Relaxed structures from a DFT study of Si at the Σ3 (111)[1-10] symmetric tilt grain boundary in bcc Mo

They can include metastable forms and reference structures, such as a clean host or a free molecule. Learned potentials proposed many of the starting structures, and made any amorphous part.

A periodic cell (119 Mo and 1 Si atoms), relaxed in r2SCAN with the first 20 atoms held:
120
Lattice="8.9117 0 0 4.4559 7.7178 0 0 0 27.8113" pbc="T T T"
Mo 3.343 1.931 0.007
Mo 7.799 1.931 0.007
Mo 5.571 5.79 0.007
Mo 10.027 5.79 0.007
Mo 1.059 0.777 1.217
Mo 5.514 0.777 1.217
Mo 3.287 4.636 1.217
Mo 7.742 4.636 1.217
Mo 5.517 3.34 1.918
Mo 9.973 3.34 1.918
Mo 7.745 7.199 1.918
Mo 12.201 7.199 1.918
Mo 5.622 3.091 25.906
Mo 10.078 3.091 25.906
Mo 7.85 6.95 25.906
Mo 12.306 6.95 25.906
Mo 1.17 0.511 26.603
Mo 5.626 0.511 26.603
Mo 3.398 4.37 26.603
Mo 7.854 4.37 26.603
Mo 3.286 2.065 2.862
Mo 7.741 2.065 2.862
Mo 5.514 5.925 2.862
Mo 9.97 5.924 2.863
Mo 1.062 0.772 3.795
Mo 5.517 0.772 3.795
Mo 3.29 4.632 3.793
Mo 7.746 4.632 3.794
Mo 5.515 3.353 4.687
Mo 9.971 3.353 4.688
Mo 7.742 7.211 4.686
Mo 12.2 7.211 4.687
Mo 3.287 2.065 5.59
Mo 7.742 2.065 5.59
Mo 5.514 5.922 5.591
Mo 9.971 5.923 5.592
Mo 1.06 0.779 6.514
Mo 5.516 0.779 6.512
Mo 3.287 4.636 6.514
Mo 7.744 4.636 6.514
Mo 5.516 3.352 7.428
Mo 9.971 3.353 7.422
Mo 7.744 7.213 7.422
Mo 12.2 7.213 7.423
Mo 3.293 2.07 8.348
Mo 7.74 2.07 8.348
Mo 5.516 5.923 8.346
Mo 9.972 5.928 8.344
Mo 5.514 0.787 9.247
Mo 3.292 4.64 9.25
Mo 7.738 4.641 9.248
Mo 1.061 0.78 9.251
Mo 9.975 3.347 10.133
Mo 7.742 7.203 10.131
Mo 12.206 7.202 10.133
Mo 5.518 3.352 10.16
Mo 3.304 2.083 11.08
Mo 7.729 2.082 11.072
Mo 5.516 5.91 11.088
Mo 9.974 5.93 11.069
Mo 1.067 0.774 12.002
Mo 5.519 0.771 11.985
Mo 3.299 4.63 12.038
Mo 7.745 4.634 12.021
Mo 9.965 3.337 12.687
Mo 7.742 7.227 12.705
Mo 12.206 7.236 12.701
Mo 5.528 3.336 12.867
Mo 3.38 1.946 13.911
Mo 7.745 1.954 13.902
Mo 5.568 5.801 13.903
Mo 10.027 5.783 13.93
Mo 10.081 3.091 15.105
Mo 7.868 6.92 15.119
Mo 12.287 6.92 15.115
Si 5.613 3.057 15.275
Mo 1.163 0.517 15.771
Mo 5.624 0.497 15.827
Mo 3.4 4.362 15.81
Mo 7.842 4.357 15.809
Mo 3.43 1.803 16.715
Mo 7.817 1.806 16.709
Mo 5.625 5.618 16.718
Mo 10.079 5.642 16.77
Mo 10.078 3.074 17.681
Mo 7.837 6.944 17.686
Mo 12.318 6.944 17.685
Mo 5.624 3.078 17.756
Mo 1.168 0.509 18.536
Mo 5.626 0.494 18.581
Mo 3.389 4.365 18.579
Mo 7.861 4.365 18.58
Mo 3.392 1.79 19.482
Mo 7.857 1.79 19.482
Mo 5.625 5.657 19.481
Mo 10.08 5.651 19.473
Mo 5.625 3.078 20.414
Mo 10.081 3.074 20.397
Mo 7.847 6.941 20.395
Mo 12.315 6.94 20.396
Mo 1.169 0.505 21.308
Mo 5.626 0.506 21.312
Mo 3.397 4.365 21.311
Mo 7.853 4.365 21.311
Mo 3.4 1.792 22.228
Mo 7.852 1.792 22.227
Mo 5.626 5.648 22.229
Mo 10.082 5.65 22.226
Mo 5.626 3.079 23.144
Mo 10.082 3.077 23.136
Mo 7.854 6.937 23.134
Mo 12.31 6.937 23.135
Mo 1.168 0.514 24.026
Mo 5.624 0.513 24.028
Mo 3.396 4.374 24.029
Mo 7.852 4.374 24.029
Mo 3.397 1.79 24.965
Mo 7.856 1.79 24.964
Mo 5.627 5.653 24.963
Mo 10.082 5.65 24.961

A periodic cell (119 Mo and 1 Si atoms), relaxed in r2SCAN with the first 20 atoms held:
120
Lattice="8.9117 0 0 4.4559 7.7178 0 0 0 27.8113" pbc="T T T"
Mo 3.343 1.931 0.007
Mo 7.799 1.931 0.007
Mo 5.571 5.79 0.007
Mo 10.027 5.79 0.007
Mo 1.059 0.777 1.217
Mo 5.514 0.777 1.217
Mo 3.287 4.636 1.217
Mo 7.742 4.636 1.217
Mo 5.517 3.34 1.918
Mo 9.973 3.34 1.918
Mo 7.745 7.199 1.918
Mo 12.201 7.199 1.918
Mo 5.622 3.091 25.906
Mo 10.078 3.091 25.906
Mo 7.85 6.95 25.906
Mo 12.306 6.95 25.906
Mo 1.17 0.511 26.603
Mo 5.626 0.511 26.603
Mo 3.398 4.37 26.603
Mo 7.854 4.37 26.603
Mo 3.283 2.063 2.858
Mo 7.742 2.062 2.857
Mo 5.512 5.925 2.859
Mo 9.969 5.922 2.862
Mo 1.06 0.77 3.796
Mo 5.516 0.769 3.794
Mo 3.288 4.63 3.794
Mo 7.744 4.63 3.794
Mo 5.513 3.349 4.677
Mo 9.969 3.349 4.687
Mo 7.739 7.209 4.687
Mo 12.197 7.209 4.687
Mo 3.285 2.061 5.593
Mo 7.739 2.062 5.592
Mo 5.512 5.918 5.595
Mo 9.968 5.92 5.595
Mo 1.056 0.774 6.514
Mo 5.512 0.775 6.511
Mo 3.284 4.633 6.51
Mo 7.739 4.633 6.511
Mo 5.511 3.347 7.407
Mo 9.967 3.341 7.425
Mo 7.736 7.209 7.425
Mo 12.2 7.21 7.426
Mo 3.278 2.059 8.34
Mo 7.744 2.059 8.341
Mo 5.511 5.926 8.339
Mo 9.966 5.921 8.348
Mo 5.509 0.767 9.244
Mo 3.274 4.639 9.24
Mo 7.743 4.638 9.242
Mo 1.056 0.771 9.287
Mo 5.511 3.343 10.066
Mo 9.966 3.328 10.136
Mo 7.732 7.204 10.139
Mo 12.205 7.207 10.137
Mo 9.962 5.918 11.05
Mo 3.311 2.08 11.106
Mo 7.712 2.076 11.105
Mo 5.508 5.881 11.113
Mo 5.512 0.771 12.008
Mo 3.283 4.63 11.996
Mo 7.731 4.626 12.01
Mo 1.06 0.759 12.052
Si 5.497 3.338 12.546
Mo 9.964 3.367 12.701
Mo 7.756 7.192 12.712
Mo 12.171 7.19 12.708
Mo 3.372 1.943 13.912
Mo 7.801 1.923 13.918
Mo 5.568 5.722 13.926
Mo 10.025 5.791 13.892
Mo 5.627 3.102 14.957
Mo 10.096 3.069 15.115
Mo 7.836 6.936 15.13
Mo 12.342 6.929 15.123
Mo 1.174 0.518 15.824
Mo 5.631 0.521 15.778
Mo 3.397 4.372 15.835
Mo 7.859 4.369 15.811
Mo 3.426 1.798 16.74
Mo 7.843 1.8 16.736
Mo 5.635 5.632 16.753
Mo 10.089 5.653 16.752
Mo 5.632 3.081 17.662
Mo 10.083 3.085 17.693
Mo 7.858 6.947 17.689
Mo 12.312 6.95 17.69
Mo 1.177 0.51 18.572
Mo 5.634 0.511 18.573
Mo 3.407 4.362 18.575
Mo 7.859 4.361 18.574
Mo 3.408 1.799 19.474
Mo 7.854 1.799 19.475
Mo 5.631 5.651 19.475
Mo 10.087 5.656 19.478
Mo 5.63 3.082 20.394
Mo 10.087 3.081 20.4
Mo 7.857 6.939 20.399
Mo 12.316 6.939 20.4
Mo 1.174 0.508 21.308
Mo 5.629 0.508 21.308
Mo 3.402 4.367 21.31
Mo 7.858 4.368 21.309
Mo 3.403 1.792 22.231
Mo 7.857 1.792 22.231
Mo 5.63 5.65 22.232
Mo 10.085 5.651 22.23
Mo 5.629 3.079 23.137
Mo 10.085 3.079 23.137
Mo 7.857 6.939 23.135
Mo 12.313 6.939 23.136
Mo 1.171 0.515 24.027
Mo 5.626 0.514 24.029
Mo 3.398 4.374 24.028
Mo 7.854 4.374 24.029
Mo 3.4 1.792 24.961
Mo 7.856 1.792 24.961
Mo 5.628 5.652 24.96
Mo 10.084 5.652 24.96

A periodic cell (120 Mo and 1 Si atoms), relaxed in r2SCAN with the first 20 atoms held:
121
Lattice="8.9117 0 0 4.4559 7.7178 0 0 0 27.8113" pbc="T T T"
Mo 3.343 1.931 0.007
Mo 7.799 1.931 0.007
Mo 5.571 5.79 0.007
Mo 10.027 5.79 0.007
Mo 1.059 0.777 1.217
Mo 5.514 0.777 1.217
Mo 3.287 4.636 1.217
Mo 7.742 4.636 1.217
Mo 5.517 3.34 1.918
Mo 9.973 3.34 1.918
Mo 7.745 7.199 1.918
Mo 12.201 7.199 1.918
Mo 5.622 3.091 25.906
Mo 10.078 3.091 25.906
Mo 7.85 6.95 25.906
Mo 12.306 6.95 25.906
Mo 1.17 0.511 26.603
Mo 5.626 0.511 26.603
Mo 3.398 4.37 26.603
Mo 7.854 4.37 26.603
Mo 3.288 2.06 2.841
Mo 7.742 2.06 2.84
Mo 5.515 5.918 2.84
Mo 9.971 5.918 2.838
Mo 1.065 0.763 3.772
Mo 5.52 0.762 3.773
Mo 3.292 4.621 3.773
Mo 7.748 4.621 3.773
Mo 9.974 3.342 4.648
Mo 7.75 7.196 4.647
Mo 12.199 7.196 4.647
Mo 5.518 3.339 4.652
Mo 3.294 2.048 5.549
Mo 7.745 2.048 5.549
Mo 5.519 5.902 5.549
Mo 9.976 5.906 5.549
Mo 1.065 0.757 6.447
Mo 5.521 0.757 6.468
Mo 3.294 4.617 6.468
Mo 7.749 4.617 6.468
Mo 5.523 3.328 7.376
Mo 9.979 3.336 7.366
Mo 7.757 7.183 7.364
Mo 12.2 7.183 7.365
Mo 3.301 2.043 8.273
Mo 7.748 2.042 8.273
Mo 5.524 5.892 8.274
Mo 9.98 5.897 8.284
Mo 1.069 0.75 9.089
Mo 5.526 0.739 9.192
Mo 3.292 4.608 9.193
Mo 7.76 4.608 9.192
Mo 5.53 3.309 10.08
Mo 9.984 3.338 10.064
Mo 7.775 7.159 10.056
Mo 12.192 7.159 10.06
Mo 3.331 2.045 10.976
Mo 7.729 2.043 10.975
Mo 5.528 5.844 10.974
Mo 9.987 5.879 11.048
Mo 1.072 0.742 11.616
Mo 5.534 0.727 11.956
Mo 3.311 4.582 11.963
Mo 7.757 4.583 11.96
Mo 5.538 3.284 12.679
Mo 9.991 3.279 12.689
Mo 7.752 7.158 12.653
Mo 12.232 7.159 12.668
Si 1.107 0.638 13.911
Mo 3.365 1.944 13.915
Mo 7.767 1.95 13.903
Mo 5.57 5.749 13.921
Mo 10.023 5.788 13.912
Mo 5.598 3.142 15.142
Mo 7.817 7.003 15.136
Mo 10.06 3.124 15.171
Mo 12.301 7.004 15.15
Mo 5.606 0.568 15.858
Mo 3.38 4.42 15.868
Mo 7.831 4.418 15.863
Mo 1.158 0.547 16.206
Mo 3.416 1.852 16.849
Mo 7.804 1.854 16.848
Mo 5.612 5.662 16.847
Mo 10.065 5.7 16.775
Mo 5.611 3.123 17.742
Mo 10.067 3.143 17.767
Mo 7.863 6.968 17.759
Mo 12.275 6.97 17.762
Mo 5.615 0.535 18.631
Mo 3.381 4.404 18.631
Mo 7.848 4.404 18.63
Mo 1.16 0.538 18.734
Mo 3.394 1.828 19.55
Mo 7.839 1.828 19.549
Mo 5.617 5.678 19.549
Mo 10.073 5.684 19.539
Mo 5.618 3.107 20.446
Mo 10.074 3.113 20.459
Mo 7.853 6.961 20.456
Mo 12.295 6.961 20.457
Mo 1.164 0.528 21.375
Mo 5.62 0.528 21.353
Mo 3.392 4.388 21.354
Mo 7.847 4.388 21.354
Mo 3.397 1.809 22.272
Mo 7.846 1.809 22.272
Mo 5.622 5.663 22.273
Mo 10.077 5.667 22.273
Mo 5.623 3.091 23.171
Mo 10.079 3.095 23.175
Mo 7.854 6.949 23.175
Mo 12.303 6.948 23.175
Mo 5.622 0.523 24.049
Mo 3.394 4.382 24.049
Mo 7.85 4.382 24.049
Mo 1.165 0.523 24.05
Mo 3.398 1.798 24.982
Mo 7.853 1.798 24.981
Mo 5.625 5.656 24.982
Mo 10.082 5.656 24.984

A periodic cell (120 Mo and 1 Si atoms), relaxed in r2SCAN with the first 20 atoms held:
121
Lattice="8.9117 0 0 4.4559 7.7178 0 0 0 27.8113" pbc="T T T"
Mo 3.343 1.931 0.007
Mo 7.799 1.931 0.007
Mo 5.571 5.79 0.007
Mo 10.027 5.79 0.007
Mo 1.059 0.777 1.217
Mo 5.514 0.777 1.217
Mo 3.287 4.636 1.217
Mo 7.742 4.636 1.217
Mo 5.517 3.34 1.918
Mo 9.973 3.34 1.918
Mo 7.745 7.199 1.918
Mo 12.201 7.199 1.918
Mo 5.622 3.091 25.906
Mo 10.078 3.091 25.906
Mo 7.85 6.95 25.906
Mo 12.306 6.95 25.906
Mo 1.17 0.511 26.603
Mo 5.626 0.511 26.603
Mo 3.398 4.37 26.603
Mo 7.854 4.37 26.603
Mo 3.288 2.062 2.842
Mo 7.744 2.063 2.843
Mo 5.517 5.922 2.842
Mo 9.971 5.922 2.842
Mo 1.067 0.768 3.775
Mo 5.522 0.768 3.774
Mo 3.294 4.628 3.768
Mo 7.75 4.628 3.774
Mo 7.749 7.205 4.65
Mo 12.205 7.206 4.65
Mo 5.521 3.348 4.651
Mo 9.977 3.348 4.651
Mo 7.751 2.056 5.548
Mo 3.295 2.058 5.551
Mo 5.522 5.916 5.552
Mo 9.979 5.916 5.551
Mo 1.07 0.77 6.465
Mo 5.526 0.77 6.465
Mo 3.297 4.63 6.466
Mo 7.754 4.629 6.465
Mo 5.535 3.339 7.364
Mo 9.976 3.339 7.364
Mo 7.756 7.202 7.365
Mo 12.211 7.209 7.365
Mo 3.302 2.053 8.275
Mo 7.758 2.056 8.276
Mo 5.532 5.917 8.274
Mo 9.982 5.917 8.274
Mo 3.303 4.626 9.139
Mo 1.075 0.769 9.185
Mo 5.531 0.769 9.184
Mo 7.759 4.626 9.181
Mo 5.54 3.332 10.068
Mo 9.986 3.332 10.071
Mo 7.763 7.195 10.056
Mo 12.219 7.199 10.068
Mo 3.308 2.054 10.982
Mo 7.765 2.052 10.994
Mo 5.537 5.913 10.978
Mo 9.989 5.913 10.98
Mo 3.311 4.614 11.775
Mo 1.078 0.766 11.913
Mo 5.544 0.766 11.91
Mo 7.768 4.604 11.901
Mo 7.764 7.195 12.642
Mo 5.585 3.315 12.69
Mo 9.956 3.319 12.702
Mo 12.222 7.225 12.693
Mo 3.339 1.913 13.807
Mo 5.633 5.876 13.78
Mo 9.955 5.875 13.787
Mo 7.793 1.97 13.879
Mo 3.333 4.61 14.258
Mo 7.83 6.981 15.122
Mo 5.547 3.141 15.188
Mo 10.1 3.129 15.194
Mo 12.29 7.081 15.177
Mo 1.173 0.551 15.84
Mo 5.587 0.557 15.831
Mo 7.832 4.414 15.801
Si 3.395 4.257 16.524
Mo 7.836 1.848 16.761
Mo 5.596 5.681 16.779
Mo 10.094 5.676 16.761
Mo 3.384 1.733 16.852
Mo 5.616 3.101 17.746
Mo 10.069 3.101 17.747
Mo 7.842 6.946 17.714
Mo 12.298 6.965 17.727
Mo 1.151 0.518 18.622
Mo 5.626 0.515 18.618
Mo 7.847 4.391 18.604
Mo 3.389 4.384 18.856
Mo 7.846 1.813 19.497
Mo 5.643 5.684 19.536
Mo 10.05 5.684 19.533
Mo 3.391 1.773 19.554
Mo 7.847 6.949 20.433
Mo 5.638 3.082 20.457
Mo 10.057 3.082 20.459
Mo 12.303 6.969 20.457
Mo 1.159 0.521 21.343
Mo 5.626 0.52 21.342
Mo 7.849 4.374 21.34
Mo 3.394 4.377 21.4
Mo 3.395 1.795 22.271
Mo 7.85 1.801 22.264
Mo 5.628 5.661 22.268
Mo 10.073 5.661 22.268
Mo 5.627 3.084 23.165
Mo 10.076 3.085 23.165
Mo 7.852 6.944 23.159
Mo 12.307 6.949 23.165
Mo 1.165 0.52 24.047
Mo 5.623 0.519 24.047
Mo 7.85 4.377 24.047
Mo 3.394 4.379 24.061
Mo 3.397 1.794 24.978
Mo 7.853 1.795 24.977
Mo 5.627 5.655 24.976
Mo 10.08 5.655 24.976

A periodic cell (120 Mo and 1 Si atoms), relaxed in r2SCAN with the first 20 atoms held:
121
Lattice="8.9117 0 0 4.4559 7.7178 0 0 0 27.8113" pbc="T T T"
Mo 3.343 1.931 0.007
Mo 7.799 1.931 0.007
Mo 5.571 5.79 0.007
Mo 10.027 5.79 0.007
Mo 1.059 0.777 1.217
Mo 5.514 0.777 1.217
Mo 3.287 4.636 1.217
Mo 7.742 4.636 1.217
Mo 5.517 3.34 1.918
Mo 9.973 3.34 1.918
Mo 7.745 7.199 1.918
Mo 12.201 7.199 1.918
Mo 5.622 3.091 25.906
Mo 10.078 3.091 25.906
Mo 7.85 6.95 25.906
Mo 12.306 6.95 25.906
Mo 1.17 0.511 26.603
Mo 5.626 0.511 26.603
Mo 3.398 4.37 26.603
Mo 7.854 4.37 26.603
Mo 3.284 2.061 2.846
Mo 7.743 2.061 2.846
Mo 5.513 5.92 2.846
Mo 9.969 5.918 2.846
Mo 1.061 0.764 3.776
Mo 5.517 0.764 3.761
Mo 3.289 4.626 3.776
Mo 7.744 4.625 3.776
Mo 5.515 3.347 4.657
Mo 9.969 3.343 4.664
Mo 7.74 7.199 4.658
Mo 12.201 7.199 4.658
Mo 3.282 2.055 5.551
Mo 7.746 2.055 5.553
Mo 5.514 5.909 5.558
Mo 9.969 5.905 5.554
Mo 5.515 0.765 6.421
Mo 1.058 0.756 6.478
Mo 3.291 4.625 6.48
Mo 7.739 4.623 6.483
Mo 9.969 3.334 7.389
Mo 5.515 3.354 7.365
Mo 7.725 7.182 7.364
Mo 12.214 7.182 7.364
Mo 3.256 2.063 8.27
Mo 7.769 2.06 8.285
Mo 5.516 5.902 8.326
Mo 9.971 5.874 8.289
Mo 5.516 0.753 8.966
Mo 1.05 0.746 9.202
Mo 3.283 4.624 9.206
Mo 7.75 4.613 9.217
Mo 5.517 3.322 10.077
Mo 9.961 3.327 10.109
Mo 7.745 7.179 10.077
Mo 12.202 7.177 10.093
Mo 7.749 2.021 11.035
Mo 3.225 2.066 10.973
Mo 5.537 5.868 11.064
Mo 9.984 5.909 11.065
Si 5.428 0.816 11.296
Mo 1.082 0.744 11.978
Mo 3.298 4.565 11.995
Mo 7.76 4.578 12.023
Mo 5.516 3.232 12.635
Mo 12.286 7.115 12.642
Mo 7.769 7.178 12.627
Mo 9.986 3.292 12.7
Mo 5.648 0.576 13.567
Mo 5.597 5.758 13.948
Mo 3.319 1.931 14.019
Mo 7.901 1.938 14.044
Mo 10.058 5.679 14.038
Mo 5.644 3.167 15.135
Mo 7.835 6.949 15.117
Mo 12.349 6.957 15.129
Mo 10.092 3.111 15.181
Mo 1.182 0.535 15.911
Mo 3.415 4.404 15.915
Mo 7.854 4.409 15.924
Mo 5.633 0.545 16.049
Mo 3.41 1.824 16.841
Mo 7.867 1.825 16.846
Mo 5.638 5.685 16.829
Mo 10.093 5.681 16.843
Mo 5.633 3.117 17.756
Mo 10.091 3.111 17.769
Mo 7.857 6.97 17.753
Mo 12.323 6.968 17.755
Mo 1.181 0.532 18.638
Mo 3.408 4.391 18.639
Mo 7.864 4.392 18.642
Mo 5.634 0.533 18.685
Mo 3.405 1.82 19.549
Mo 7.865 1.82 19.549
Mo 5.635 5.677 19.547
Mo 10.09 5.672 19.547
Mo 5.634 3.109 20.46
Mo 10.089 3.1 20.459
Mo 7.854 6.954 20.458
Mo 12.325 6.955 20.458
Mo 1.177 0.523 21.357
Mo 5.633 0.523 21.356
Mo 3.405 4.384 21.358
Mo 7.86 4.384 21.358
Mo 3.405 1.803 22.27
Mo 7.859 1.804 22.271
Mo 5.632 5.664 22.274
Mo 10.088 5.665 22.272
Mo 5.631 3.089 23.173
Mo 10.087 3.089 23.173
Mo 7.859 6.948 23.173
Mo 12.315 6.949 23.173
Mo 1.172 0.523 24.049
Mo 3.4 4.38 24.048
Mo 7.856 4.38 24.049
Mo 5.627 0.523 24.055
Mo 3.4 1.797 24.981
Mo 7.858 1.797 24.981
Mo 5.629 5.655 24.98
Mo 10.085 5.655 24.981

A periodic cell (119 Mo and 1 Si atoms), relaxed in r2SCAN with the first 20 atoms held:
120
Lattice="8.9117 0 0 4.4559 7.7178 0 0 0 27.8113" pbc="T T T"
Mo 3.343 1.931 0.007
Mo 7.799 1.931 0.007
Mo 5.571 5.79 0.007
Mo 10.027 5.79 0.007
Mo 1.059 0.777 1.217
Mo 5.514 0.777 1.217
Mo 3.287 4.636 1.217
Mo 7.742 4.636 1.217
Mo 5.517 3.34 1.918
Mo 9.973 3.34 1.918
Mo 7.745 7.199 1.918
Mo 12.201 7.199 1.918
Mo 5.622 3.091 25.906
Mo 10.078 3.091 25.906
Mo 7.85 6.95 25.906
Mo 12.306 6.95 25.906
Mo 1.17 0.511 26.603
Mo 5.626 0.511 26.603
Mo 3.398 4.37 26.603
Mo 7.854 4.37 26.603
Mo 3.285 2.068 2.861
Mo 7.739 2.068 2.86
Mo 5.512 5.925 2.861
Mo 9.968 5.926 2.865
Mo 1.059 0.776 3.785
Mo 5.515 0.775 3.79
Mo 3.286 4.637 3.791
Mo 7.744 4.638 3.791
Mo 5.512 3.358 4.687
Mo 9.968 3.356 4.687
Mo 7.737 7.219 4.688
Mo 12.198 7.219 4.688
Mo 3.283 2.072 5.586
Mo 7.738 2.072 5.585
Mo 5.511 5.93 5.587
Mo 9.967 5.929 5.589
Mo 1.055 0.79 6.507
Mo 5.511 0.781 6.51
Mo 3.278 4.649 6.512
Mo 7.745 4.649 6.511
Mo 5.51 3.364 7.418
Mo 9.966 3.369 7.41
Mo 7.743 7.218 7.407
Mo 12.189 7.218 7.408
Mo 3.295 2.087 8.326
Mo 7.725 2.087 8.322
Mo 5.511 5.925 8.33
Mo 9.965 5.939 8.369
Mo 1.055 0.79 9.178
Mo 5.508 0.784 9.238
Mo 3.276 4.658 9.244
Mo 7.742 4.659 9.241
Mo 9.966 3.331 10.134
Mo 5.513 3.355 10.122
Mo 7.718 7.231 10.13
Mo 12.217 7.231 10.128
Mo 3.296 2.093 11.043
Mo 7.717 2.095 11.028
Mo 5.508 5.93 11.07
Mo 9.963 5.949 11.105
Si 1.038 0.833 11.848
Mo 5.514 0.761 12.023
Mo 3.283 4.643 12.003
Mo 7.749 4.646 12.009
Mo 5.513 3.347 12.701
Mo 9.97 3.345 12.712
Mo 7.689 7.236 12.681
Mo 12.241 7.228 12.684
Mo 3.317 1.913 13.902
Mo 7.855 1.894 13.886
Mo 5.571 5.734 13.946
Mo 10.024 5.787 13.921
Mo 5.635 3.039 15.116
Mo 10.088 3.075 15.142
Mo 7.852 6.911 15.094
Mo 12.313 6.906 15.104
Mo 5.627 0.492 15.841
Mo 3.402 4.348 15.847
Mo 7.852 4.348 15.84
Mo 1.173 0.492 15.862
Mo 3.404 1.766 16.762
Mo 7.861 1.766 16.76
Mo 5.632 5.625 16.766
Mo 10.085 5.636 16.751
Mo 5.628 3.067 17.701
Mo 10.082 3.071 17.711
Mo 7.857 6.922 17.699
Mo 12.309 6.923 17.702
Mo 1.174 0.488 18.573
Mo 5.631 0.487 18.585
Mo 3.4 4.347 18.589
Mo 7.86 4.347 18.588
Mo 3.404 1.78 19.495
Mo 7.855 1.78 19.496
Mo 5.63 5.637 19.495
Mo 10.085 5.64 19.496
Mo 5.629 3.066 20.412
Mo 10.085 3.063 20.414
Mo 7.854 6.927 20.409
Mo 12.316 6.927 20.41
Mo 1.173 0.495 21.321
Mo 5.628 0.496 21.321
Mo 3.401 4.355 21.321
Mo 7.856 4.355 21.321
Mo 3.401 1.78 22.24
Mo 7.856 1.78 22.24
Mo 5.629 5.64 22.241
Mo 10.085 5.641 22.238
Mo 5.629 3.071 23.145
Mo 10.085 3.072 23.145
Mo 7.857 6.93 23.146
Mo 12.312 6.93 23.146
Mo 1.169 0.509 24.032
Mo 5.626 0.509 24.032
Mo 3.397 4.368 24.032
Mo 7.855 4.367 24.031
Mo 3.401 1.789 24.965
Mo 7.856 1.789 24.965
Mo 5.628 5.648 24.966
Mo 10.083 5.648 24.967

A periodic cell (119 Mo and 1 Si atoms), relaxed in r2SCAN with the first 20 atoms held:
120
Lattice="8.9117 0 0 4.4559 7.7178 0 0 0 27.8113" pbc="T T T"
Mo 3.343 1.931 0.007
Mo 7.799 1.931 0.007
Mo 5.571 5.79 0.007
Mo 10.027 5.79 0.007
Mo 1.059 0.777 1.217
Mo 5.514 0.777 1.217
Mo 3.287 4.636 1.217
Mo 7.742 4.636 1.217
Mo 5.517 3.34 1.918
Mo 9.973 3.34 1.918
Mo 7.745 7.199 1.918
Mo 12.201 7.199 1.918
Mo 5.622 3.091 25.906
Mo 10.078 3.091 25.906
Mo 7.85 6.95 25.906
Mo 12.306 6.95 25.906
Mo 1.17 0.511 26.603
Mo 5.626 0.511 26.603
Mo 3.398 4.37 26.603
Mo 7.854 4.37 26.603
Mo 3.283 2.064 2.863
Mo 7.739 2.063 2.86
Mo 5.511 5.924 2.862
Mo 9.967 5.924 2.861
Mo 1.058 0.771 3.792
Mo 5.514 0.771 3.792
Mo 3.286 4.631 3.793
Mo 7.742 4.63 3.793
Mo 5.51 3.35 4.684
Mo 9.965 3.35 4.684
Mo 7.738 7.208 4.685
Mo 12.193 7.21 4.685
Mo 3.28 2.063 5.587
Mo 7.736 2.06 5.588
Mo 5.506 5.921 5.588
Mo 9.965 5.92 5.588
Mo 1.056 0.777 6.51
Mo 5.504 0.777 6.511
Mo 3.28 4.631 6.508
Mo 7.735 4.634 6.511
Mo 5.507 3.349 7.417
Mo 9.962 3.349 7.417
Mo 7.734 7.207 7.414
Mo 12.19 7.207 7.423
Mo 3.278 2.064 8.339
Mo 7.734 2.063 8.333
Mo 5.501 5.926 8.333
Mo 9.964 5.925 8.333
Mo 1.052 0.78 9.247
Mo 5.499 0.78 9.25
Mo 3.276 4.631 9.243
Mo 7.732 4.635 9.24
Mo 5.52 3.347 10.126
Mo 9.948 3.349 10.127
Mo 7.735 7.188 10.126
Mo 12.184 7.214 10.139
Mo 3.275 2.064 11.097
Mo 7.729 2.07 11.074
Mo 5.501 5.927 11.058
Mo 9.957 5.926 11.063
Mo 1.055 0.775 12.002
Mo 5.489 0.78 12.029
Mo 3.277 4.642 11.973
Mo 7.739 4.619 12.019
Mo 9.98 3.348 12.707
Mo 5.487 3.361 12.697
Mo 7.722 7.194 12.676
Mo 12.186 7.206 12.699
Si 3.349 1.938 13.91
Mo 7.793 1.898 13.911
Mo 5.543 5.798 13.915
Mo 10.042 5.795 13.913
Mo 5.631 3.054 15.129
Mo 10.066 3.068 15.144
Mo 7.863 6.948 15.113
Mo 12.308 6.93 15.121
Mo 1.171 0.505 15.825
Mo 5.633 0.499 15.848
Mo 3.396 4.343 15.789
Mo 7.846 4.374 15.806
Mo 3.399 1.783 16.726
Mo 7.856 1.782 16.765
Mo 5.629 5.64 16.75
Mo 10.084 5.64 16.758
Mo 5.634 3.088 17.697
Mo 10.069 3.087 17.697
Mo 7.851 6.924 17.696
Mo 12.313 6.927 17.683
Mo 1.175 0.502 18.577
Mo 5.623 0.502 18.579
Mo 3.399 4.353 18.575
Mo 7.854 4.36 18.583
Mo 3.398 1.79 19.482
Mo 7.855 1.786 19.489
Mo 5.625 5.65 19.489
Mo 10.085 5.651 19.489
Mo 5.627 3.076 20.406
Mo 10.081 3.076 20.407
Mo 7.854 6.935 20.405
Mo 12.31 6.935 20.4
Mo 1.174 0.506 21.312
Mo 5.623 0.506 21.314
Mo 3.398 4.359 21.31
Mo 7.855 4.362 21.312
Mo 3.399 1.787 22.235
Mo 7.854 1.787 22.235
Mo 5.626 5.648 22.233
Mo 10.084 5.649 22.234
Mo 5.627 3.077 23.138
Mo 10.084 3.077 23.138
Mo 7.855 6.935 23.139
Mo 12.312 6.934 23.137
Mo 1.169 0.512 24.03
Mo 5.625 0.512 24.03
Mo 3.397 4.372 24.03
Mo 7.853 4.372 24.029
Mo 3.399 1.791 24.96
Mo 7.855 1.791 24.961
Mo 5.627 5.651 24.962
Mo 10.084 5.651 24.962
